Relaxed structures from a DFT study of the reaction O-SiMe3* + MoO2Cl2 → O-MoO2Cl* + SiMe3Cl (inhibitor's displacement; following O-H* + SiMe3(NMe2) → O-SiMe3* + HNMe2; the grafted Si is bonded to one O of the surface) on α-cristobalite SiO2(101) with 4.9 single silanols per nm²

They can include metastable forms and reference structures, such as a clean host or a free molecule. Learned potentials proposed many of the starting structures, and made any amorphous part.

A slab (ClH15MoO66Si32), relaxed in r2SCAN+rVV10 with the first 40 atoms held:
115
Lattice="12.8567 0 0 -2.0524 12.6918 0 0 0 25" pbc="T T F"
H 7.08 2.814 6
H 3.353 5.987 6
H -0.375 9.16 6
H 8.755 12.333 6
H 1.73 0.184 6.474
H 10.859 3.357 6.474
H 7.132 6.53 6.474
H 3.405 9.703 6.474
O 5.86 1.102 7.332
O 2.133 4.275 7.332
O 11.262 7.448 7.332
O 7.535 10.621 7.332
Si 6.589 2.542 7.355
Si 2.862 5.715 7.355
Si -0.866 8.888 7.355
Si 8.264 12.061 7.355
Si 2.254 0.294 7.843
O 9.266 0.518 7.774
Si 11.383 3.467 7.843
O 5.539 3.691 7.774
Si 7.656 6.64 7.843
O 1.812 6.864 7.774
Si 3.929 9.813 7.843
O 10.942 10.037 7.774
O 0 2.816 7.898
O 9.129 5.989 7.898
O 5.402 9.162 7.898
O 1.675 12.335 7.898
Si 5.232 0.017 8.345
O 2.383 1.84 8.29
Si 1.505 3.19 8.345
O 11.512 5.013 8.29
Si 10.634 6.363 8.345
O 7.785 8.186 8.29
Si 6.907 9.536 8.345
O 4.058 11.358 8.29
O 7.806 2.577 8.414
O 4.078 5.75 8.414
O 0.351 8.923 8.414
O 9.48 12.096 8.414
Si 10.777 11.238 8.85
Si 9.107 1.719 8.855
O 10.408 2.675 8.863
Si 5.379 4.893 8.853
O 6.68 5.849 8.863
Si 1.65 8.064 8.851
O 2.95 9.023 8.865
O -0.773 12.189 8.866
O 5.227 0.645 9.834
O 1.526 3.831 9.823
O 10.664 7.011 9.82
O 6.932 10.183 9.821
O 1.462 7.478 10.345
O 10.556 10.664 10.343
O 8.928 1.149 10.357
O 5.198 4.324 10.353
O 0.108 2.144 11.25
O 9.225 5.331 11.226
O 5.459 8.535 11.227
Si 4.597 0.441 11.304
Si 0.865 3.577 11.268
Si 9.996 6.755 11.26
Si 6.26 9.943 11.263
O 1.743 11.719 11.324
O -0.169 4.773 11.602
O 8.968 7.953 11.595
O 5.254 11.156 11.601
O 3.595 1.654 11.659
Si 9.412 1.354 11.892
Si 5.69 4.553 11.881
Si 1.944 7.674 11.879
Si 11.048 10.847 11.873
O 10.887 0.744 12.129
O 7.156 3.931 12.126
O 3.42 7.079 12.12
O -0.335 10.206 12.054
O 5.817 6.122 12.239
O 9.53 2.92 12.27
O 2.051 9.246 12.25
Si 1.194 10.6 12.347
O -1.658 12.404 12.273
O 5.78 0.455 12.401
Si 12.435 1.104 12.384
O 2.024 3.624 12.391
Si 8.703 4.301 12.372
O 11.158 6.78 12.386
Si 4.961 7.485 12.365
O 7.422 9.943 12.388
Si -0.387 5.904 12.744
Si 8.735 9.07 12.747
O 8.367 0.57 12.841
Si 3.362 2.804 12.786
O 4.635 3.797 12.844
O 0.895 6.889 12.827
O 10.013 10.062 12.834
Si 5.039 12.27 12.763
O -0.198 1.78 13.849
O 8.925 5.003 13.827
O 5.165 8.17 13.827
O 1.349 11.202 13.859
H 0.698 1.737 14.209
O 3.009 2.169 14.233
H 9.821 4.941 14.186
O -0.746 5.2 14.167
H 6.055 8.118 14.199
O 8.388 8.344 14.161
O 4.716 11.555 14.182
H 8.743 7.46 14.308
H 4.998 10.646 14.33
H -0.324 4.36 14.374
H 3.704 1.752 14.768
Mo 1.875 11.608 15.591
O 4.644 0.45 15.691
O 2.922 10.48 16.255
Cl -0.001 11.653 16.833

A slab (ClH15MoO66Si32), relaxed in r2SCAN+rVV10 with the first 40 atoms held:
115
Lattice="12.8567 0 0 -2.0524 12.6918 0 0 0 25" pbc="T T F"
H 7.08 2.814 6
H 3.353 5.987 6
H -0.375 9.16 6
H 8.755 12.333 6
H 1.73 0.184 6.474
H 10.859 3.357 6.474
H 7.132 6.53 6.474
H 3.405 9.703 6.474
O 5.86 1.102 7.332
O 2.133 4.275 7.332
O 11.262 7.448 7.332
O 7.535 10.621 7.332
Si 6.589 2.542 7.355
Si 2.862 5.715 7.355
Si -0.866 8.888 7.355
Si 8.264 12.061 7.355
Si 2.254 0.294 7.843
O 9.266 0.518 7.774
Si 11.383 3.467 7.843
O 5.539 3.691 7.774
Si 7.656 6.64 7.843
O 1.812 6.864 7.774
Si 3.929 9.813 7.843
O 10.942 10.037 7.774
O 0 2.816 7.898
O 9.129 5.989 7.898
O 5.402 9.162 7.898
O 1.675 12.335 7.898
Si 5.232 0.017 8.345
O 2.383 1.84 8.29
Si 1.505 3.19 8.345
O 11.512 5.013 8.29
Si 10.634 6.363 8.345
O 7.785 8.186 8.29
Si 6.907 9.536 8.345
O 4.058 11.358 8.29
O 7.806 2.577 8.414
O 4.078 5.75 8.414
O 0.351 8.923 8.414
O 9.48 12.096 8.414
Si 9.103 1.718 8.85
Si 10.774 11.239 8.848
O 10.408 2.672 8.864
Si 5.38 4.894 8.85
O 6.681 5.849 8.864
Si 1.65 8.066 8.857
O 2.953 9.02 8.864
O -0.772 12.186 8.867
O 5.263 0.635 9.836
O 1.542 3.795 9.841
O 10.669 7.004 9.824
O 6.935 10.184 9.819
O 8.883 1.141 10.339
O 10.526 10.669 10.339
O 5.202 4.326 10.352
O 1.462 7.521 10.369
O 9.267 5.293 11.228
O 5.501 8.493 11.214
Si 4.629 0.381 11.294
O 0.095 2.121 11.268
Si 0.897 3.526 11.294
Si 10.023 6.723 11.272
Si 6.277 9.915 11.262
O 1.78 11.656 11.259
O 3.604 1.583 11.63
O -0.11 4.742 11.634
O 8.984 7.905 11.629
O 5.251 11.104 11.622
Si 9.406 1.316 11.861
Si 5.71 4.536 11.875
Si 1.943 7.693 11.909
Si 11.036 10.83 11.862
O 10.873 0.666 12.015
O -0.343 10.186 11.987
O 7.18 3.917 12.103
O 3.427 7.103 12.121
O 9.553 2.876 12.259
O 5.81 6.097 12.271
O 2.027 9.253 12.348
Si 1.168 10.612 12.326
O -1.669 12.377 12.304
O 5.784 0.381 12.419
Si 12.396 1.067 12.372
O 2.061 3.521 12.421
Si 8.732 4.26 12.364
O 11.192 6.742 12.39
Si 4.975 7.474 12.365
O 7.446 9.917 12.378
O 8.367 0.552 12.829
Si 3.422 2.721 12.766
O 4.667 3.749 12.829
Si -0.353 5.873 12.767
O 0.917 6.872 12.85
Si 8.747 9.043 12.759
O 10.032 10.025 12.838
Si 5.063 12.221 12.787
O 12.553 1.768 13.826
O 8.941 4.942 13.829
O 5.176 8.183 13.819
O 1.241 11.361 13.78
O 3.279 1.979 14.211
H 9.834 4.881 14.194
O -0.706 5.161 14.187
H 6.076 8.168 14.176
O 8.376 8.35 14.183
O 4.876 11.519 14.23
H 4.877 10.557 14.264
H -0.32 4.294 14.354
H 8.781 7.501 14.389
H 0.168 1.257 14.503
H 3.878 2.254 14.91
O 1.294 0.069 15.429
Mo 0.715 11.928 15.468
O 0.416 10.541 16.355
Cl 4.347 0.35 16.656

A slab (ClH15MoO66Si32), relaxed in r2SCAN+rVV10 with the first 40 atoms held:
115
Lattice="12.8567 0 0 -2.0524 12.6918 0 0 0 25" pbc="T T F"
H 7.08 2.814 6
H 3.353 5.987 6
H -0.375 9.16 6
H 8.755 12.333 6
H 1.73 0.184 6.474
H 10.859 3.357 6.474
H 7.132 6.53 6.474
H 3.405 9.703 6.474
O 5.86 1.102 7.332
O 2.133 4.275 7.332
O 11.262 7.448 7.332
O 7.535 10.621 7.332
Si 6.589 2.542 7.355
Si 2.862 5.715 7.355
Si -0.866 8.888 7.355
Si 8.264 12.061 7.355
Si 2.254 0.294 7.843
O 9.266 0.518 7.774
Si 11.383 3.467 7.843
O 5.539 3.691 7.774
Si 7.656 6.64 7.843
O 1.812 6.864 7.774
Si 3.929 9.813 7.843
O 10.942 10.037 7.774
O 0 2.816 7.898
O 9.129 5.989 7.898
O 5.402 9.162 7.898
O 1.675 12.335 7.898
Si 5.232 0.017 8.345
O 2.383 1.84 8.29
Si 1.505 3.19 8.345
O 11.512 5.013 8.29
Si 10.634 6.363 8.345
O 7.785 8.186 8.29
Si 6.907 9.536 8.345
O 4.058 11.358 8.29
O 7.806 2.577 8.414
O 4.078 5.75 8.414
O 0.351 8.923 8.414
O 9.48 12.096 8.414
Si 1.645 8.062 8.844
Si 9.106 1.719 8.857
O 10.408 2.674 8.864
Si 5.378 4.895 8.854
O 6.68 5.849 8.864
O 2.95 9.017 8.867
Si 10.782 11.239 8.852
O -0.773 12.195 8.863
O 5.226 0.655 9.829
O 1.536 3.839 9.818
O 10.656 7.012 9.82
O 6.94 10.154 9.835
O 1.402 7.447 10.316
O 8.924 1.156 10.363
O 5.19 4.346 10.363
O 10.616 10.666 10.352
O 0.101 2.152 11.221
O 9.23 5.334 11.237
Si 4.599 0.434 11.297
Si 0.867 3.578 11.256
Si 10.001 6.76 11.268
O 5.465 8.531 11.279
Si 6.297 9.922 11.294
O 1.771 11.7 11.311
O -0.17 4.769 11.59
O 8.979 7.957 11.618
O 5.294 11.148 11.615
O 3.586 1.631 11.67
Si 1.925 7.626 11.831
Si 9.417 1.361 11.897
Si 5.678 4.551 11.895
Si 11.094 10.873 11.886
O 3.398 6.987 11.987
O 10.893 0.753 12.124
O 7.149 3.936 12.116
O -0.291 10.246 12.133
O 2.076 9.196 12.184
O 9.52 2.924 12.284
O 5.786 6.111 12.315
Si 4.9 7.46 12.348
O -1.632 12.438 12.265
O 5.794 0.455 12.383
Si 12.441 1.123 12.37
O 2.023 3.615 12.382
Si 8.694 4.308 12.377
O 11.174 6.777 12.381
O 7.45 9.914 12.423
Si 1.267 10.574 12.354
Si -0.386 5.887 12.744
Si 5.049 12.276 12.747
Si 3.351 2.788 12.79
O 4.632 3.772 12.849
O 0.905 6.865 12.827
Si 8.793 9.074 12.787
O 10.035 10.109 12.827
O 8.379 0.565 12.854
O -0.196 1.824 13.825
O 8.879 5.012 13.835
O 4.997 8.223 13.785
O 1.606 11.112 13.856
H 0.687 1.747 14.21
O 2.991 2.17 14.241
H 9.776 5.019 14.195
O -0.736 5.167 14.158
O 8.656 8.377 14.235
O 4.673 11.541 14.162
H -0.39 4.279 14.306
H 8.531 7.423 14.265
H 5.117 10.707 14.359
H 4.817 7.734 14.591
H 3.692 1.765 14.777
O 4.858 0.546 15.499
Mo 2.271 11.629 15.513
O 0.906 11.661 16.48
Cl 3.604 10.161 16.638
